Relaxed structures from a DFT study of the reaction Si2H6(g) → SiH3* + SiH3* (dissociative adsorption; SiH3 goes to the C atom and SiH3 to the Si atom) at an atom of a step's edge and a top atom bonded to it (bare C and bare Si) on otherwise H-covered 4H-SiC(0001) with bilayer steps

They can include metastable forms and reference structures, such as a clean host or a free molecule. Learned potentials proposed many of the starting structures, and made any amorphous part.

A slab (C80H68Si82), relaxed in r2SCAN+rVV10 with the first 96 atoms held:
230
Lattice="12.2996 0 0 0 21.3035 0 0 0 25" pbc="T T F"
H 0 1.775 6
H 3.075 1.775 6
H 6.15 1.775 6
H 9.225 1.775 6
H 1.537 4.438 6
H 4.612 4.438 6
H 7.687 4.438 6
H 10.762 4.438 6
H 0 7.101 6
H 3.075 7.101 6
H 6.15 7.101 6
H 9.225 7.101 6
H 1.537 9.764 6
H 4.612 9.764 6
H 7.687 9.764 6
H 10.762 9.764 6
H 0 12.427 6
H 3.075 12.427 6
H 6.15 12.427 6
H 9.225 12.427 6
H 1.537 15.09 6
H 4.612 15.09 6
H 7.687 15.09 6
H 10.762 15.09 6
H 0 17.753 6
H 3.075 17.753 6
H 6.15 17.753 6
H 9.225 17.753 6
H 1.537 20.416 6
H 4.612 20.416 6
H 7.687 20.416 6
H 10.762 20.416 6
C 0 1.775 7.08
C 3.075 1.775 7.08
C 6.15 1.775 7.08
C 9.225 1.775 7.08
C 1.537 4.438 7.08
C 4.612 4.438 7.08
C 7.687 4.438 7.08
C 10.762 4.438 7.08
C 0 7.101 7.08
C 3.075 7.101 7.08
C 6.15 7.101 7.08
C 9.225 7.101 7.08
C 1.537 9.764 7.08
C 4.612 9.764 7.08
C 7.687 9.764 7.08
C 10.762 9.764 7.08
C 0 12.427 7.08
C 3.075 12.427 7.08
C 6.15 12.427 7.08
C 9.225 12.427 7.08
C 1.537 15.09 7.08
C 4.612 15.09 7.08
C 7.687 15.09 7.08
C 10.762 15.09 7.08
C 0 17.753 7.08
C 3.075 17.753 7.08
C 6.15 17.753 7.08
C 9.225 17.753 7.08
C 1.537 20.416 7.08
C 4.612 20.416 7.08
C 7.687 20.416 7.08
C 10.762 20.416 7.08
Si 0 0 7.707
Si 3.075 0 7.707
Si 6.15 0 7.707
Si 9.225 0 7.707
Si 1.537 2.663 7.707
Si 4.612 2.663 7.707
Si 7.687 2.663 7.707
Si 10.762 2.663 7.707
Si 0 5.326 7.707
Si 3.075 5.326 7.707
Si 6.15 5.326 7.707
Si 9.225 5.326 7.707
Si 1.537 7.989 7.707
Si 4.612 7.989 7.707
Si 7.687 7.989 7.707
Si 10.762 7.989 7.707
Si 0 10.652 7.707
Si 3.075 10.652 7.707
Si 6.15 10.652 7.707
Si 9.225 10.652 7.707
Si 1.537 13.315 7.707
Si 4.612 13.315 7.707
Si 7.687 13.315 7.707
Si 10.762 13.315 7.707
Si 0 15.978 7.707
Si 3.075 15.978 7.707
Si 6.15 15.978 7.707
Si 9.225 15.978 7.707
Si 1.537 18.641 7.707
Si 4.612 18.641 7.707
Si 7.687 18.641 7.707
Si 10.762 18.641 7.707
C 0 0.006 9.546
C 3.075 0.007 9.546
C 6.15 0.007 9.547
C 9.225 0.007 9.546
C 1.537 2.649 9.578
C 4.613 2.65 9.579
C 7.687 2.651 9.58
C 10.762 2.65 9.579
C 0 5.298 9.601
C 3.074 5.296 9.6
C 6.15 5.296 9.605
C 9.225 5.298 9.602
C 1.537 7.969 9.602
C 4.61 7.974 9.589
C 7.687 7.969 9.604
C 10.762 7.969 9.604
C 0 10.644 9.61
C 3.072 10.648 9.607
C 6.152 10.646 9.606
C 9.228 10.646 9.611
C 1.538 13.321 9.594
C 4.613 13.319 9.597
C 7.689 13.322 9.591
C 10.763 13.321 9.595
C 0 15.995 9.6
C 3.075 15.994 9.6
C 6.15 15.995 9.6
C 9.225 15.996 9.6
C 1.538 18.677 9.649
C 4.613 18.677 9.65
C 7.687 18.677 9.649
C 10.762 18.677 9.649
Si 0 1.757 10.172
Si 3.074 1.757 10.172
Si 6.15 1.757 10.172
Si 9.225 1.757 10.172
Si 1.538 4.401 10.23
Si 4.608 4.401 10.23
Si 7.689 4.401 10.232
Si 10.764 4.401 10.23
Si 0.003 7.068 10.233
Si 3.078 7.07 10.232
Si 6.139 7.07 10.213
Si 9.227 7.067 10.232
Si 1.543 9.747 10.246
Si 10.766 9.745 10.245
Si 7.687 9.752 10.223
Si 0.003 12.43 10.206
Si 3.075 12.426 10.218
Si 6.151 12.428 10.211
Si 9.224 12.434 10.205
Si 1.538 15.098 10.213
Si 4.612 15.098 10.214
Si 7.687 15.099 10.211
Si 10.763 15.101 10.213
Si 0 17.771 10.244
Si 3.075 17.771 10.244
Si 6.15 17.771 10.244
Si 9.225 17.772 10.244
Si 4.608 9.765 10.287
Si 1.538 20.496 10.256
Si 4.613 20.497 10.257
Si 7.687 20.497 10.257
Si 10.762 20.496 10.256
H -0.001 12.464 11.698
H 3.061 12.476 11.706
H 6.177 12.478 11.697
H 9.222 12.463 11.698
H 1.537 15.094 11.704
H 4.613 15.096 11.705
H 7.688 15.091 11.702
H 10.762 15.094 11.704
H 0 17.737 11.736
H 3.075 17.737 11.736
H 6.15 17.736 11.736
H 9.225 17.737 11.736
C -0.001 1.587 12.048
C 3.075 1.589 12.048
C 6.15 1.589 12.049
C 9.225 1.588 12.048
C 1.535 4.292 12.118
C 4.613 4.296 12.119
C 7.689 4.294 12.122
C 10.762 4.295 12.118
C 0 6.994 12.122
C 3.067 6.991 12.117
C 6.158 6.988 12.137
C 9.226 6.994 12.123
C 1.544 9.637 12.121
C 7.685 9.638 12.127
C 10.762 9.636 12.124
C 4.604 9.663 12.114
Si 1.538 0.52 12.346
Si 4.612 0.52 12.346
Si 7.688 0.52 12.346
Si 10.762 0.518 12.346
Si 6.082 8.808 12.506
H 1.551 10.655 12.536
H 7.649 10.664 12.52
H 10.764 10.652 12.543
Si 0.001 3.363 12.719
Si 3.072 3.364 12.719
Si 6.149 3.365 12.72
Si 9.228 3.362 12.72
Si 1.54 6.088 12.732
Si 4.595 6.089 12.729
Si 7.698 6.083 12.737
Si 10.768 6.087 12.734
Si 3.119 8.8 12.72
Si 0.011 8.772 12.751
Si 9.228 8.766 12.75
H 1.538 21.203 13.698
H 4.613 21.204 13.698
H 7.688 21.203 13.698
H 10.761 21.202 13.698
H 5.753 12.237 13.88
H 12.297 3.35 14.21
H 3.074 3.352 14.209
H 6.149 3.354 14.211
H 9.228 3.351 14.211
H 1.535 6.091 14.224
H 4.614 6.101 14.223
H 7.693 6.098 14.231
H 10.761 6.096 14.226
H 3.108 8.749 14.219
H 0 8.771 14.243
H 9.214 8.773 14.243
H 6.119 8.607 14.298
H 3.465 11.454 14.393
Si 4.864 11.562 14.849
Si 5.796 9.523 15.505
H 7.143 9.679 16.106
H 4.892 12.336 16.125
H 4.96 8.647 16.357

A slab (C80H68Si82), relaxed in r2SCAN+rVV10 with the first 96 atoms held:
230
Lattice="12.2996 0 0 0 21.3035 0 0 0 25" pbc="T T F"
H 0 1.775 6
H 3.075 1.775 6
H 6.15 1.775 6
H 9.225 1.775 6
H 1.537 4.438 6
H 4.612 4.438 6
H 7.687 4.438 6
H 10.762 4.438 6
H 0 7.101 6
H 3.075 7.101 6
H 6.15 7.101 6
H 9.225 7.101 6
H 1.537 9.764 6
H 4.612 9.764 6
H 7.687 9.764 6
H 10.762 9.764 6
H 0 12.427 6
H 3.075 12.427 6
H 6.15 12.427 6
H 9.225 12.427 6
H 1.537 15.09 6
H 4.612 15.09 6
H 7.687 15.09 6
H 10.762 15.09 6
H 0 17.753 6
H 3.075 17.753 6
H 6.15 17.753 6
H 9.225 17.753 6
H 1.537 20.416 6
H 4.612 20.416 6
H 7.687 20.416 6
H 10.762 20.416 6
C 0 1.775 7.08
C 3.075 1.775 7.08
C 6.15 1.775 7.08
C 9.225 1.775 7.08
C 1.537 4.438 7.08
C 4.612 4.438 7.08
C 7.687 4.438 7.08
C 10.762 4.438 7.08
C 0 7.101 7.08
C 3.075 7.101 7.08
C 6.15 7.101 7.08
C 9.225 7.101 7.08
C 1.537 9.764 7.08
C 4.612 9.764 7.08
C 7.687 9.764 7.08
C 10.762 9.764 7.08
C 0 12.427 7.08
C 3.075 12.427 7.08
C 6.15 12.427 7.08
C 9.225 12.427 7.08
C 1.537 15.09 7.08
C 4.612 15.09 7.08
C 7.687 15.09 7.08
C 10.762 15.09 7.08
C 0 17.753 7.08
C 3.075 17.753 7.08
C 6.15 17.753 7.08
C 9.225 17.753 7.08
C 1.537 20.416 7.08
C 4.612 20.416 7.08
C 7.687 20.416 7.08
C 10.762 20.416 7.08
Si 0 0 7.707
Si 3.075 0 7.707
Si 6.15 0 7.707
Si 9.225 0 7.707
Si 1.537 2.663 7.707
Si 4.612 2.663 7.707
Si 7.687 2.663 7.707
Si 10.762 2.663 7.707
Si 0 5.326 7.707
Si 3.075 5.326 7.707
Si 6.15 5.326 7.707
Si 9.225 5.326 7.707
Si 1.537 7.989 7.707
Si 4.612 7.989 7.707
Si 7.687 7.989 7.707
Si 10.762 7.989 7.707
Si 0 10.652 7.707
Si 3.075 10.652 7.707
Si 6.15 10.652 7.707
Si 9.225 10.652 7.707
Si 1.537 13.315 7.707
Si 4.612 13.315 7.707
Si 7.687 13.315 7.707
Si 10.762 13.315 7.707
Si 0 15.978 7.707
Si 3.075 15.978 7.707
Si 6.15 15.978 7.707
Si 9.225 15.978 7.707
Si 1.537 18.641 7.707
Si 4.612 18.641 7.707
Si 7.687 18.641 7.707
Si 10.762 18.641 7.707
C 0 0.006 9.546
C 3.075 0.007 9.547
C 6.15 0.007 9.547
C 9.225 0.007 9.547
C 1.537 2.65 9.578
C 4.613 2.65 9.579
C 7.687 2.651 9.58
C 10.762 2.65 9.579
C 0 5.298 9.602
C 3.074 5.297 9.601
C 6.15 5.296 9.606
C 9.225 5.298 9.603
C 1.537 7.969 9.602
C 4.609 7.974 9.591
C 7.687 7.967 9.602
C 10.762 7.969 9.604
C 0 10.645 9.609
C 3.074 10.648 9.608
C 6.152 10.647 9.607
C 9.229 10.646 9.609
C 1.538 13.322 9.593
C 4.613 13.319 9.598
C 7.688 13.322 9.593
C 10.762 13.321 9.596
C 0 15.996 9.6
C 3.075 15.995 9.6
C 6.15 15.995 9.6
C 9.225 15.996 9.6
C 1.538 18.677 9.65
C 4.613 18.677 9.65
C 7.687 18.678 9.65
C 10.762 18.677 9.65
Si 0 1.756 10.172
Si 3.074 1.757 10.172
Si 6.15 1.758 10.172
Si 9.225 1.757 10.172
Si 1.538 4.402 10.23
Si 4.608 4.401 10.231
Si 7.689 4.401 10.232
Si 10.764 4.401 10.23
Si 0.004 7.068 10.234
Si 3.078 7.071 10.234
Si 6.138 7.07 10.212
Si 9.227 7.067 10.232
Si 1.543 9.747 10.245
Si 7.688 9.75 10.215
Si 10.767 9.745 10.244
Si 0.003 12.43 10.205
Si 3.075 12.426 10.22
Si 6.151 12.428 10.215
Si 9.223 12.433 10.204
Si 1.538 15.098 10.213
Si 4.613 15.098 10.215
Si 7.687 15.099 10.213
Si 10.762 15.101 10.213
Si 0 17.771 10.245
Si 3.075 17.77 10.244
Si 6.15 17.771 10.244
Si 9.225 17.772 10.244
Si 4.609 9.765 10.293
Si 1.538 20.496 10.257
Si 4.612 20.496 10.257
Si 7.687 20.497 10.257
Si 10.762 20.496 10.256
H 3.059 12.478 11.707
H 6.176 12.476 11.703
H 9.22 12.46 11.698
H 12.298 12.465 11.697
H 1.536 15.094 11.703
H 4.614 15.098 11.705
H 7.688 15.091 11.704
H 10.762 15.094 11.704
H 0 17.736 11.737
H 3.075 17.736 11.736
H 6.151 17.736 11.736
H 9.225 17.737 11.736
C -0.001 1.587 12.048
C 3.075 1.589 12.048
C 6.15 1.591 12.049
C 9.225 1.588 12.049
C 1.535 4.292 12.118
C 4.612 4.298 12.121
C 7.69 4.294 12.122
C 10.762 4.296 12.119
C 0 6.995 12.122
C 3.066 6.993 12.12
C 6.158 6.988 12.139
C 9.226 6.995 12.124
C 1.542 9.638 12.118
C 7.688 9.636 12.11
C 10.762 9.637 12.124
C 4.605 9.66 12.121
Si 1.538 0.52 12.346
Si 4.612 0.521 12.347
Si 7.687 0.521 12.346
Si 10.763 0.518 12.346
Si 6.086 8.811 12.494
H 1.55 10.655 12.535
H 7.657 10.664 12.494
H 10.763 10.654 12.543
Si 0.001 3.363 12.719
Si 3.072 3.365 12.719
Si 6.149 3.366 12.721
Si 9.228 3.362 12.721
Si 1.54 6.089 12.732
Si 4.594 6.092 12.731
Si 7.698 6.083 12.737
Si 10.769 6.088 12.734
Si 0.012 8.773 12.75
Si 3.115 8.805 12.729
Si 9.226 8.769 12.744
H 1.538 21.203 13.698
H 4.613 21.205 13.699
H 7.686 21.206 13.699
H 10.762 21.2 13.697
H 9.226 3.35 14.211
H 12.297 3.349 14.21
H 3.075 3.351 14.21
H 6.15 3.354 14.212
H 1.533 6.089 14.225
H 4.616 6.103 14.225
H 7.694 6.097 14.232
H 10.76 6.097 14.227
H -0.001 8.773 14.241
H 3.076 8.758 14.223
H 9.195 8.786 14.239
H 6.207 8.596 14.313
H 5.587 12.258 14.327
H 7.967 11.791 14.59
Si 6.622 11.663 15.2
Si 6.155 9.41 15.618
H 4.788 9.167 16.127
H 7.162 8.731 16.466
H 6.629 12.326 16.529

A slab (C80H68Si82), relaxed in r2SCAN+rVV10 with the first 96 atoms held:
230
Lattice="12.2996 0 0 0 21.3035 0 0 0 25" pbc="T T F"
H 0 1.775 6
H 3.075 1.775 6
H 6.15 1.775 6
H 9.225 1.775 6
H 1.537 4.438 6
H 4.612 4.438 6
H 7.687 4.438 6
H 10.762 4.438 6
H 0 7.101 6
H 3.075 7.101 6
H 6.15 7.101 6
H 9.225 7.101 6
H 1.537 9.764 6
H 4.612 9.764 6
H 7.687 9.764 6
H 10.762 9.764 6
H 0 12.427 6
H 3.075 12.427 6
H 6.15 12.427 6
H 9.225 12.427 6
H 1.537 15.09 6
H 4.612 15.09 6
H 7.687 15.09 6
H 10.762 15.09 6
H 0 17.753 6
H 3.075 17.753 6
H 6.15 17.753 6
H 9.225 17.753 6
H 1.537 20.416 6
H 4.612 20.416 6
H 7.687 20.416 6
H 10.762 20.416 6
C 0 1.775 7.08
C 3.075 1.775 7.08
C 6.15 1.775 7.08
C 9.225 1.775 7.08
C 1.537 4.438 7.08
C 4.612 4.438 7.08
C 7.687 4.438 7.08
C 10.762 4.438 7.08
C 0 7.101 7.08
C 3.075 7.101 7.08
C 6.15 7.101 7.08
C 9.225 7.101 7.08
C 1.537 9.764 7.08
C 4.612 9.764 7.08
C 7.687 9.764 7.08
C 10.762 9.764 7.08
C 0 12.427 7.08
C 3.075 12.427 7.08
C 6.15 12.427 7.08
C 9.225 12.427 7.08
C 1.537 15.09 7.08
C 4.612 15.09 7.08
C 7.687 15.09 7.08
C 10.762 15.09 7.08
C 0 17.753 7.08
C 3.075 17.753 7.08
C 6.15 17.753 7.08
C 9.225 17.753 7.08
C 1.537 20.416 7.08
C 4.612 20.416 7.08
C 7.687 20.416 7.08
C 10.762 20.416 7.08
Si 0 0 7.707
Si 3.075 0 7.707
Si 6.15 0 7.707
Si 9.225 0 7.707
Si 1.537 2.663 7.707
Si 4.612 2.663 7.707
Si 7.687 2.663 7.707
Si 10.762 2.663 7.707
Si 0 5.326 7.707
Si 3.075 5.326 7.707
Si 6.15 5.326 7.707
Si 9.225 5.326 7.707
Si 1.537 7.989 7.707
Si 4.612 7.989 7.707
Si 7.687 7.989 7.707
Si 10.762 7.989 7.707
Si 0 10.652 7.707
Si 3.075 10.652 7.707
Si 6.15 10.652 7.707
Si 9.225 10.652 7.707
Si 1.537 13.315 7.707
Si 4.612 13.315 7.707
Si 7.687 13.315 7.707
Si 10.762 13.315 7.707
Si 0 15.978 7.707
Si 3.075 15.978 7.707
Si 6.15 15.978 7.707
Si 9.225 15.978 7.707
Si 1.537 18.641 7.707
Si 4.612 18.641 7.707
Si 7.687 18.641 7.707
Si 10.762 18.641 7.707
C 0 0.007 9.547
C 3.075 0.007 9.547
C 6.15 0.007 9.547
C 9.225 0.007 9.547
C 1.537 2.649 9.579
C 4.613 2.65 9.579
C 7.687 2.651 9.58
C 10.762 2.65 9.579
C 0 5.298 9.602
C 3.074 5.297 9.601
C 6.15 5.295 9.605
C 9.225 5.298 9.603
C 1.537 7.969 9.602
C 4.609 7.973 9.588
C 7.688 7.969 9.604
C 10.762 7.969 9.604
C 0 10.644 9.61
C 3.073 10.647 9.607
C 6.153 10.647 9.607
C 9.229 10.646 9.611
C 1.537 13.322 9.593
C 4.613 13.319 9.598
C 7.688 13.322 9.593
C 10.763 13.321 9.595
C 0 15.996 9.6
C 3.075 15.995 9.6
C 6.15 15.995 9.6
C 9.225 15.996 9.6
C 1.538 18.677 9.65
C 7.687 18.677 9.65
C 10.762 18.677 9.65
C 4.613 18.677 9.65
Si 0 1.756 10.172
Si 3.074 1.757 10.172
Si 6.15 1.757 10.173
Si 9.225 1.757 10.172
Si 1.538 4.401 10.23
Si 4.608 4.401 10.229
Si 7.689 4.401 10.232
Si 10.764 4.401 10.23
Si 0.003 7.068 10.234
Si 3.078 7.071 10.232
Si 6.138 7.07 10.21
Si 9.227 7.067 10.232
Si 1.543 9.748 10.246
Si 10.767 9.745 10.245
Si 7.688 9.752 10.223
Si 0.003 12.43 10.206
Si 3.075 12.426 10.219
Si 6.15 12.428 10.218
Si 9.224 12.434 10.205
Si 1.538 15.098 10.213
Si 4.613 15.097 10.215
Si 7.687 15.099 10.212
Si 10.763 15.101 10.213
Si 0 17.771 10.244
Si 3.075 17.77 10.244
Si 6.15 17.77 10.245
Si 9.225 17.771 10.244
Si 4.609 9.764 10.287
Si 1.538 20.496 10.257
Si 4.613 20.496 10.257
Si 7.687 20.496 10.257
Si 10.762 20.496 10.256
H -0.001 12.464 11.698
H 3.056 12.478 11.706
H 6.172 12.476 11.705
H 9.224 12.462 11.698
H 1.536 15.094 11.704
H 4.613 15.099 11.705
H 7.689 15.094 11.703
H 10.762 15.094 11.704
H 0 17.737 11.736
H 3.075 17.737 11.736
H 6.15 17.737 11.737
H 9.225 17.737 11.736
C -0.001 1.587 12.048
C 3.075 1.589 12.049
C 6.15 1.59 12.05
C 9.225 1.588 12.049
C 1.535 4.292 12.119
C 4.612 4.296 12.119
C 7.689 4.294 12.123
C 10.763 4.294 12.119
C 0 6.993 12.122
C 3.066 6.992 12.12
C 6.158 6.988 12.133
C 9.226 6.993 12.123
C 1.544 9.637 12.122
C 7.688 9.637 12.126
C 10.763 9.635 12.124
C 4.604 9.658 12.11
Si 1.537 0.519 12.346
Si 4.612 0.52 12.346
Si 7.687 0.52 12.347
Si 10.762 0.518 12.346
Si 6.083 8.812 12.5
H 1.551 10.655 12.537
H 7.651 10.66 12.522
H 10.764 10.651 12.543
Si 0.001 3.362 12.719
Si 3.072 3.364 12.719
Si 6.149 3.365 12.72
Si 9.228 3.362 12.72
Si 1.54 6.088 12.732
Si 4.596 6.091 12.721
Si 7.697 6.084 12.735
Si 10.768 6.086 12.734
Si 3.121 8.806 12.723
Si 9.229 8.765 12.749
Si 0.012 8.772 12.751
H 1.538 21.205 13.699
H 4.613 21.206 13.7
H 7.687 21.206 13.7
H 10.761 21.203 13.699
H 9.227 3.35 14.211
H 12.297 3.349 14.21
H 3.076 3.353 14.21
H 6.148 3.355 14.212
H 1.536 6.09 14.225
H 4.619 6.102 14.217
H 7.685 6.103 14.231
H 10.76 6.095 14.227
H 0 8.77 14.243
H 3.109 8.757 14.223
H 9.216 8.77 14.242
H 6.111 8.522 14.299
H 5.092 10.341 15.474
Si 5.879 9.111 15.701
H 7.254 9.447 16.145
H 3.472 7.229 16.553
H 5.664 6.197 16.858
Si 4.87 7.44 16.99
H 4.899 7.902 18.402
